Relaxed point defects in ZnMnSi2O6 (P21/c)

Each is one defect in a periodic cell, named by the atoms that it adds and removes. Nearby atoms may have rearranged, and its site needn't be the most stable one. Unless it was free, the lattice is the bulk crystal's, which may come from another functional.

One Mn vacancy (Mn11O72Si24Zn12, net moment 3 μB), relaxed in r2SCAN+U:
119
Lattice="-1.7099 -8.9899 4.9858 4.6596 -8.9899 14.9378 -13.2092 -8.9899 9.9912" pbc="T T T"
Si -0.777 -1.467 1.147
O -1.77 -2.346 2.138
O -2.348 -4.498 3.345
Si -1.674 -3.083 3.615
O -0.142 -3.177 4.142
O -5.085 -4.429 4.372
O -0.845 -6.832 5.372
O -3.133 -9.023 5.831
O -3.295 -5.985 5.868
Si -7.509 -6.01 6.224
Zn -4.568 -7.665 6.313
Si -1.751 -5.947 6.373
O -5.997 -5.924 6.78
O 1.292 -6.432 7.524
O -1.674 -6.583 7.91
O -8.857 -8.893 8.128
O -4.134 -7.511 8.336
Zn -0.424 -10.054 8.482
Mn -5.475 -9.157 8.84
Si -8.33 -7.51 8.751
Si 1.466 -7.533 8.772
Si -2.612 -7.496 8.889
O -1.968 -8.942 9.14
O -6.803 -7.535 9.3
O -4.272 -11.14 9.622
O -7.263 -10.922 9.88
O 0.451 -7.065 10.017
O -9.754 -10.578 10.585
O 0.004 -10.508 10.563
O -4.838 -8.983 10.842
Zn -1.39 -12.113 11.112
Si -4.209 -10.429 11.118
Mn -1.271 -8.896 11.102
Zn -11.132 -11.927 11.151
Si -8.257 -10.493 11.154
Mn -6.307 -13.351 11.353
O -2.845 -13.475 11.611
O -2.678 -10.453 11.641
O -12.498 -10.565 11.711
O 2.101 -9.142 11.749
O -5.147 -11.325 12.125
O -8.148 -11.636 12.377
O -10.181 -15.391 12.496
O -10.61 -12.276 13.123
O -0.845 -12.06 13.094
O -0.812 -8.941 13.094
O -5.69 -13.478 13.365
Mn -2.191 -13.66 13.614
Mn -12.025 -13.603 13.61
Si -5.06 -12.03 13.625
Si 0.685 -12.034 13.633
Zn -2.205 -10.364 13.619
Si -9.075 -12.126 13.652
Zn -7.141 -14.877 13.798
Mn 2.665 -9.151 13.759
O -3.532 -12.02 14.16
O -8.504 -13.475 14.286
O 1.215 -13.393 14.285
O -5.984 -11.134 14.637
O 0.802 -10.914 14.86
O -11.035 -16.086 14.957
O -4.24 -15.788 15.386
O -11.564 -13.673 15.48
O -1.731 -13.588 15.627
O -6.682 -14.915 15.844
Zn -3.015 -12.051 16.13
Si -10.992 -15.034 16.208
Si -1.169 -14.956 16.245
Zn -8.058 -16.642 16.302
Mn -8.117 -13.345 16.297
Mn 1.682 -13.336 16.291
Si -5.181 -14.926 16.405
O -9.46 -14.942 16.747
O -9.377 -18.138 16.788
O 0.359 -14.937 16.778
O -4.488 -13.485 16.758
O -0.076 -11.617 17.356
O -2.13 -15.421 17.525
O -5.079 -15.532 17.949
O -12.059 -18.001 18.333
O -7.549 -16.515 18.289
O 2.199 -16.436 18.259
O -7.488 -13.511 18.282
Mn -3.93 -13.566 18.576
Si -1.982 -16.568 18.725
Mn -8.973 -18.122 18.814
Zn 0.909 -14.875 18.787
Zn -8.926 -14.843 18.786
Si -6.047 -16.523 18.876
O -5.373 -17.955 19.089
O -0.455 -16.584 19.257
O -10.201 -16.41 19.312
O -10.688 -20.018 19.878
O -2.958 -16.177 20.006
O -5.962 -15.846 20.391
O -3.389 -19.439 20.6
O -8.278 -17.979 20.802
Si -11.673 -19.491 21.098
Si -1.851 -19.466 21.13
Si -7.613 -19.405 21.123
Mn -4.74 -17.86 21.09
Zn -9.749 -16.611 21.293
O -6.081 -19.447 21.669
O -1.294 -18.112 21.777
O -8.557 -20.344 22.091
O -11.565 -20.607 22.34
O -4.243 -21.233 23.106
Si -8.524 -21.083 23.565
Si -2.708 -21.075 23.637
Zn -5.711 -19.009 23.767
O -7.337 -18.055 23.821
O -7.007 -21.208 24.134
O -9.425 -20.185 24.589
O -5.157 -22.676 25.39
O -10.084 -23.863 25.805
Si -8.593 -23.932 26.385
O -7.86 -22.51 26.722
O -8.495 -24.539 27.92
Si -9.491 -25.537 28.852
